Relaxed structures from a DFT study of cyclo[C(CH(CH3)2)CH2CH2CH(CH3)CHCH] adsorbed on Ru(10-11)

They can include metastable forms and reference structures, such as a clean host or a free molecule. Learned potentials proposed many of the starting structures, and made any amorphous part.

A slab (C10H17Ru96), relaxed in rev-vdW-DF2 with the first 48 atoms held:
123
Lattice="12.7002 0 0 -2.2867 12.4927 0 0 0 25" pbc="T T F"
Ru -0.196 1.928 6
Ru 6.154 1.928 6
Ru 1.54 4.01 6
Ru 7.89 4.01 6
Ru 3.275 6.092 6
Ru 9.625 6.092 6
Ru -1.339 8.174 6
Ru 5.011 8.174 6
Ru 0.396 10.256 6
Ru 6.746 10.256 6
Ru 2.132 12.338 6
Ru 8.482 12.338 6
Ru 2.401 1.528 6.343
Ru 8.751 1.528 6.343
Ru 4.136 3.61 6.343
Ru 10.486 3.61 6.343
Ru -0.478 5.692 6.343
Ru 5.872 5.692 6.343
Ru 1.257 7.774 6.343
Ru 7.607 7.774 6.343
Ru 2.993 9.856 6.343
Ru 9.343 9.856 6.343
Ru -1.622 11.938 6.343
Ru 4.728 11.938 6.343
Ru 4.419 1.61 8.058
Ru 10.769 1.61 8.058
Ru -0.196 3.692 8.058
Ru 6.154 3.692 8.058
Ru 1.54 5.774 8.058
Ru 7.89 5.774 8.058
Ru 3.275 7.856 8.058
Ru 9.625 7.856 8.058
Ru -1.339 9.939 8.058
Ru 5.011 9.939 8.058
Ru 0.396 12.021 8.058
Ru 6.746 12.021 8.058
Ru 0.665 1.21 8.401
Ru 7.015 1.21 8.401
Ru 2.401 3.292 8.401
Ru 8.751 3.292 8.401
Ru 4.136 5.374 8.401
Ru 10.486 5.374 8.401
Ru -0.478 7.456 8.401
Ru 5.872 7.456 8.401
Ru 1.257 9.539 8.401
Ru 7.607 9.539 8.401
Ru 2.993 11.621 8.401
Ru 9.343 11.621 8.401
Ru -0.211 5.473 10.146
Ru 1.535 7.543 10.149
Ru 7.878 7.547 10.145
Ru 2.679 1.297 10.153
Ru 9.022 1.298 10.151
Ru 4.413 3.376 10.154
Ru 10.76 3.383 10.158
Ru 6.145 5.464 10.152
Ru 3.266 9.629 10.151
Ru 9.62 9.623 10.151
Ru -1.353 11.71 10.152
Ru 5.006 11.71 10.151
Ru 5.272 0.894 10.478
Ru 11.623 0.907 10.483
Ru 0.658 3.002 10.491
Ru 7.008 2.981 10.481
Ru 2.376 5.062 10.495
Ru 8.753 5.058 10.486
Ru 4.122 7.142 10.481
Ru 10.495 7.133 10.499
Ru -0.476 9.198 10.498
Ru 5.863 9.225 10.476
Ru 1.247 11.305 10.48
Ru 7.6 11.31 10.478
Ru 0.979 0.949 12.138
Ru 7.311 0.955 12.146
Ru 9.035 3.037 12.141
Ru 4.441 5.114 12.14
Ru 6.169 7.202 12.145
Ru 1.575 9.309 12.149
Ru 7.894 9.288 12.143
Ru 3.299 11.372 12.142
Ru 9.64 11.376 12.145
Ru 2.715 3.03 12.15
Ru 10.758 5.106 12.167
Ru -0.174 7.238 12.198
Ru 3.542 0.576 12.428
Ru 9.871 0.57 12.422
Ru 11.615 2.598 12.426
Ru 5.275 2.662 12.431
Ru 7.002 4.744 12.428
Ru 2.45 6.839 12.426
Ru 8.718 6.839 12.413
Ru 4.146 8.918 12.417
Ru 10.462 8.921 12.422
Ru -0.496 10.996 12.418
Ru 5.866 10.991 12.426
Ru 0.689 4.677 12.527
H 10.964 5.296 14.162
C -0.646 5.628 14.18
C -0.461 7.071 14.338
H 11.664 2.904 14.395
H 2.386 6.785 14.446
H 11.271 7.59 14.486
H 1.504 9.234 14.485
H 1.423 2.11 14.724
C 0.284 4.633 14.678
C -0.333 3.325 15.19
H 2.343 4.508 15.349
H -0.02 9.603 15.34
C 1.785 6.602 15.386
C 0.55 7.496 15.399
C 0.888 8.98 15.377
C 0.689 2.245 15.536
C 1.449 5.124 15.535
H 0.186 1.281 15.703
H 10.599 4.259 16.108
H 2.491 6.908 16.177
H 1.48 9.271 16.259
C 11.412 3.569 16.373
H 0.043 7.297 16.37
H 1.237 2.505 16.456
H 1.18 4.956 16.599
H 10.961 2.62 16.697
H 11.96 3.992 17.23

A slab (C10H17Ru96), relaxed in rev-vdW-DF2 with the first 48 atoms held:
123
Lattice="12.7002 0 0 -2.2867 12.4927 0 0 0 25" pbc="T T F"
Ru -0.196 1.928 6
Ru 6.154 1.928 6
Ru 1.54 4.01 6
Ru 7.89 4.01 6
Ru 3.275 6.092 6
Ru 9.625 6.092 6
Ru -1.339 8.174 6
Ru 5.011 8.174 6
Ru 0.396 10.256 6
Ru 6.746 10.256 6
Ru 2.132 12.338 6
Ru 8.482 12.338 6
Ru 2.401 1.528 6.343
Ru 8.751 1.528 6.343
Ru 4.136 3.61 6.343
Ru 10.486 3.61 6.343
Ru -0.478 5.692 6.343
Ru 5.872 5.692 6.343
Ru 1.257 7.774 6.343
Ru 7.607 7.774 6.343
Ru 2.993 9.856 6.343
Ru 9.343 9.856 6.343
Ru -1.622 11.938 6.343
Ru 4.728 11.938 6.343
Ru 4.419 1.61 8.058
Ru 10.769 1.61 8.058
Ru -0.196 3.692 8.058
Ru 6.154 3.692 8.058
Ru 1.54 5.774 8.058
Ru 7.89 5.774 8.058
Ru 3.275 7.856 8.058
Ru 9.625 7.856 8.058
Ru -1.339 9.939 8.058
Ru 5.011 9.939 8.058
Ru 0.396 12.021 8.058
Ru 6.746 12.021 8.058
Ru 0.665 1.21 8.401
Ru 7.015 1.21 8.401
Ru 2.401 3.292 8.401
Ru 8.751 3.292 8.401
Ru 4.136 5.374 8.401
Ru 10.486 5.374 8.401
Ru -0.478 7.456 8.401
Ru 5.872 7.456 8.401
Ru 1.257 9.539 8.401
Ru 7.607 9.539 8.401
Ru 2.993 11.621 8.401
Ru 9.343 11.621 8.401
Ru 9.026 1.294 10.149
Ru -0.197 5.469 10.132
Ru 1.526 7.536 10.142
Ru 3.265 9.623 10.146
Ru 2.671 1.305 10.159
Ru 4.405 3.388 10.166
Ru 10.761 3.388 10.151
Ru 6.14 5.466 10.156
Ru 7.885 7.551 10.152
Ru 9.622 9.623 10.152
Ru -1.351 11.708 10.156
Ru 5.007 11.709 10.15
Ru 5.266 0.907 10.476
Ru 11.623 0.903 10.485
Ru 0.656 3 10.51
Ru 6.998 2.982 10.473
Ru 2.388 5.072 10.487
Ru 8.73 5.061 10.471
Ru 4.126 7.148 10.495
Ru 10.487 7.136 10.479
Ru -0.478 9.224 10.481
Ru 5.865 9.226 10.48
Ru 1.251 11.319 10.477
Ru 7.605 11.307 10.481
Ru 0.965 0.94 12.143
Ru 7.322 0.951 12.138
Ru 9.032 3.036 12.129
Ru 10.766 5.135 12.135
Ru -0.179 7.192 12.144
Ru 6.192 7.213 12.14
Ru 1.558 9.304 12.135
Ru 7.917 9.285 12.148
Ru 3.296 11.377 12.135
Ru 9.646 11.362 12.147
Ru 2.719 3.015 12.186
Ru 4.47 5.132 12.188
Ru 3.546 0.55 12.428
Ru 9.878 0.571 12.425
Ru 5.314 2.637 12.427
Ru 11.582 2.642 12.427
Ru 7.037 4.743 12.423
Ru 8.754 6.827 12.427
Ru 4.145 8.943 12.408
Ru 10.495 8.896 12.427
Ru -0.485 10.982 12.427
Ru 5.865 10.991 12.426
Ru 0.634 4.665 12.544
Ru 2.416 6.855 12.55
C 2.148 4.324 14.079
C 3.078 5.472 14.063
H 2.67 3.304 14.157
H 4.17 5.145 14.181
H 2.239 7.522 14.301
H 11.04 3.043 14.537
H 0.745 2.226 14.684
C 0.842 4.355 14.706
H -0.065 6.341 14.801
H 4.778 7.509 14.754
C 2.774 6.666 14.941
C 0.395 3.041 15.351
C 11.585 2.899 15.502
C 0.482 5.639 15.457
C 4.009 7.342 15.528
H 11.316 1.903 15.883
C 1.718 6.347 16.011
H 3.752 8.314 15.975
H 11.158 3.656 16.181
H -0.211 5.404 16.281
H 4.448 6.703 16.312
H 1.424 7.283 16.515
H 2.182 2.897 16.614
C 1.087 2.847 16.712
H 2.21 5.708 16.767
H 0.828 1.864 17.132
H 0.77 3.613 17.438

A slab (C10H17Ru96), relaxed in rev-vdW-DF2 with the first 48 atoms held:
123
Lattice="12.7002 0 0 -2.2867 12.4927 0 0 0 25" pbc="T T F"
Ru -0.196 1.928 6
Ru 6.154 1.928 6
Ru 1.54 4.01 6
Ru 7.89 4.01 6
Ru 3.275 6.092 6
Ru 9.625 6.092 6
Ru -1.339 8.174 6
Ru 5.011 8.174 6
Ru 0.396 10.256 6
Ru 6.746 10.256 6
Ru 2.132 12.338 6
Ru 8.482 12.338 6
Ru 2.401 1.528 6.343
Ru 8.751 1.528 6.343
Ru 4.136 3.61 6.343
Ru 10.486 3.61 6.343
Ru -0.478 5.692 6.343
Ru 5.872 5.692 6.343
Ru 1.257 7.774 6.343
Ru 7.607 7.774 6.343
Ru 2.993 9.856 6.343
Ru 9.343 9.856 6.343
Ru -1.622 11.938 6.343
Ru 4.728 11.938 6.343
Ru 4.419 1.61 8.058
Ru 10.769 1.61 8.058
Ru -0.196 3.692 8.058
Ru 6.154 3.692 8.058
Ru 1.54 5.774 8.058
Ru 7.89 5.774 8.058
Ru 3.275 7.856 8.058
Ru 9.625 7.856 8.058
Ru -1.339 9.939 8.058
Ru 5.011 9.939 8.058
Ru 0.396 12.021 8.058
Ru 6.746 12.021 8.058
Ru 0.665 1.21 8.401
Ru 7.015 1.21 8.401
Ru 2.401 3.292 8.401
Ru 8.751 3.292 8.401
Ru 4.136 5.374 8.401
Ru 10.486 5.374 8.401
Ru -0.478 7.456 8.401
Ru 5.872 7.456 8.401
Ru 1.257 9.539 8.401
Ru 7.607 9.539 8.401
Ru 2.993 11.621 8.401
Ru 9.343 11.621 8.401
Ru 2.676 1.302 10.15
Ru 4.412 3.382 10.146
Ru -0.202 5.462 10.149
Ru 9.626 9.621 10.145
Ru 9.023 1.3 10.167
Ru 10.759 3.378 10.157
Ru 6.144 5.462 10.15
Ru 1.534 7.543 10.151
Ru 7.881 7.544 10.155
Ru 3.267 9.632 10.156
Ru -1.349 11.709 10.155
Ru 5.005 11.71 10.175
Ru 5.281 0.889 10.483
Ru 11.601 0.901 10.497
Ru 0.654 2.982 10.483
Ru 7.02 2.973 10.481
Ru 2.392 5.062 10.478
Ru 8.744 5.065 10.478
Ru 10.482 7.142 10.479
Ru 4.128 7.15 10.48
Ru -0.484 9.226 10.479
Ru 5.859 9.239 10.49
Ru 1.25 11.308 10.479
Ru 7.595 11.312 10.485
Ru 0.969 0.955 12.136
Ru 2.701 3.046 12.143
Ru 9.053 3.063 12.143
Ru 4.436 5.123 12.144
Ru 10.788 5.138 12.14
Ru -0.178 7.207 12.142
Ru 6.175 7.211 12.143
Ru 1.547 9.282 12.14
Ru 7.924 9.266 12.125
Ru 9.663 11.356 12.13
Ru 7.319 0.969 12.151
Ru 3.283 11.35 12.156
Ru 3.53 0.59 12.414
Ru 5.263 2.672 12.41
Ru 11.644 2.688 12.437
Ru 7.007 4.746 12.425
Ru 0.664 4.758 12.422
Ru 2.39 6.823 12.425
Ru 8.744 6.818 12.431
Ru 4.107 8.874 12.423
Ru 10.485 8.904 12.426
Ru -0.48 10.991 12.426
Ru 9.94 0.564 12.536
Ru 5.891 10.946 12.517
H 6.987 1.209 14.128
H 3.038 11.799 14.348
H 11.437 2.807 14.497
H 8.022 10.963 14.507
C 7.201 11.689 14.475
H 11.963 0.214 14.65
C 9.852 0.581 14.719
C 5.86 11.162 14.664
H 8.89 2.517 14.967
H 5.844 10.1 14.955
C 7.363 0.999 15.18
C 11.261 0.749 15.319
C 8.796 1.483 15.35
C 11.707 2.205 15.407
C 3.445 11.563 15.364
H 3.328 10.48 15.518
C 4.895 12.009 15.475
H 0.092 2.291 15.557
H 6.678 1.609 15.794
H 2.798 12.097 16.077
H 11.199 2.746 16.223
H 8.999 1.546 16.438
H 5.196 11.863 16.538
C 11.373 0.089 16.706
H 8.858 11.507 16.657
H 12.397 0.199 17.095
H 10.689 0.554 17.434

A slab (C10H17Ru96), relaxed in rev-vdW-DF2 with the first 48 atoms held:
123
Lattice="12.7002 0 0 -2.2867 12.4927 0 0 0 25" pbc="T T F"
Ru -0.196 1.928 6
Ru 6.154 1.928 6
Ru 1.54 4.01 6
Ru 7.89 4.01 6
Ru 3.275 6.092 6
Ru 9.625 6.092 6
Ru -1.339 8.174 6
Ru 5.011 8.174 6
Ru 0.396 10.256 6
Ru 6.746 10.256 6
Ru 2.132 12.338 6
Ru 8.482 12.338 6
Ru 2.401 1.528 6.343
Ru 8.751 1.528 6.343
Ru 4.136 3.61 6.343
Ru 10.486 3.61 6.343
Ru -0.478 5.692 6.343
Ru 5.872 5.692 6.343
Ru 1.257 7.774 6.343
Ru 7.607 7.774 6.343
Ru 2.993 9.856 6.343
Ru 9.343 9.856 6.343
Ru -1.622 11.938 6.343
Ru 4.728 11.938 6.343
Ru 4.419 1.61 8.058
Ru 10.769 1.61 8.058
Ru -0.196 3.692 8.058
Ru 6.154 3.692 8.058
Ru 1.54 5.774 8.058
Ru 7.89 5.774 8.058
Ru 3.275 7.856 8.058
Ru 9.625 7.856 8.058
Ru -1.339 9.939 8.058
Ru 5.011 9.939 8.058
Ru 0.396 12.021 8.058
Ru 6.746 12.021 8.058
Ru 0.665 1.21 8.401
Ru 7.015 1.21 8.401
Ru 2.401 3.292 8.401
Ru 8.751 3.292 8.401
Ru 4.136 5.374 8.401
Ru 10.486 5.374 8.401
Ru -0.478 7.456 8.401
Ru 5.872 7.456 8.401
Ru 1.257 9.539 8.401
Ru 7.607 9.539 8.401
Ru 2.993 11.621 8.401
Ru 9.343 11.621 8.401
Ru 10.762 3.389 10.143
Ru 1.529 7.546 10.141
Ru 9.614 9.624 10.147
Ru 2.677 1.303 10.162
Ru 9.029 1.295 10.151
Ru 4.402 3.384 10.166
Ru -0.201 5.467 10.157
Ru 6.143 5.467 10.154
Ru 7.882 7.547 10.152
Ru 3.264 9.626 10.15
Ru -1.354 11.712 10.154
Ru 5.012 11.705 10.152
Ru 5.268 0.901 10.47
Ru 11.626 0.908 10.483
Ru 0.691 2.991 10.523
Ru 6.997 2.98 10.484
Ru 2.383 5.059 10.493
Ru 8.735 5.056 10.472
Ru 4.125 7.131 10.496
Ru 10.478 7.137 10.471
Ru -0.486 9.232 10.473
Ru 5.861 9.22 10.483
Ru 1.246 11.322 10.478
Ru 7.606 11.306 10.477
Ru 0.949 0.941 12.148
Ru 7.331 0.94 12.137
Ru 9.053 3.037 12.139
Ru 10.765 5.121 12.127
Ru -0.215 7.25 12.133
Ru 6.175 7.209 12.145
Ru 1.558 9.306 12.137
Ru 7.912 9.29 12.142
Ru 3.313 11.357 12.129
Ru 9.636 11.364 12.145
Ru 4.475 5.129 12.179
Ru 2.734 3.011 12.289
Ru 3.546 0.513 12.426
Ru 9.884 0.577 12.429
Ru 5.355 2.629 12.43
Ru 11.594 2.649 12.412
Ru 7.054 4.755 12.423
Ru 8.743 6.832 12.425
Ru 2.398 6.89 12.442
Ru 4.129 8.915 12.424
Ru 10.474 8.909 12.429
Ru -0.496 10.975 12.423
Ru 5.876 10.989 12.431
Ru 0.625 4.745 12.53
C 3.113 4.38 14.011
C 2.014 5.358 14.094
H 4.149 4.834 14.155
H -0.094 4.614 14.267
H 5.155 2.596 14.407
H 2.397 6.41 14.365
H 3.588 0.34 14.524
H 0.955 2.217 14.541
C 2.995 3.01 14.48
C 0.797 5.034 14.937
H 0.041 7.077 14.898
C 4.259 2.393 15.084
C 1.701 2.662 15.229
H 5.18 0.43 15.346
C 4.181 0.884 15.307
C 0.188 6.255 15.619
C 1.071 3.879 15.906
H 1.903 1.887 15.985
H -0.79 6.013 16.061
H 3.654 0.644 16.245
H 4.84 4.171 16.232
C 4.666 3.097 16.39
H 0.13 3.587 16.4
H 0.859 6.61 16.418
H 1.746 4.267 16.692
H 5.59 2.655 16.793
H 3.875 2.979 17.148
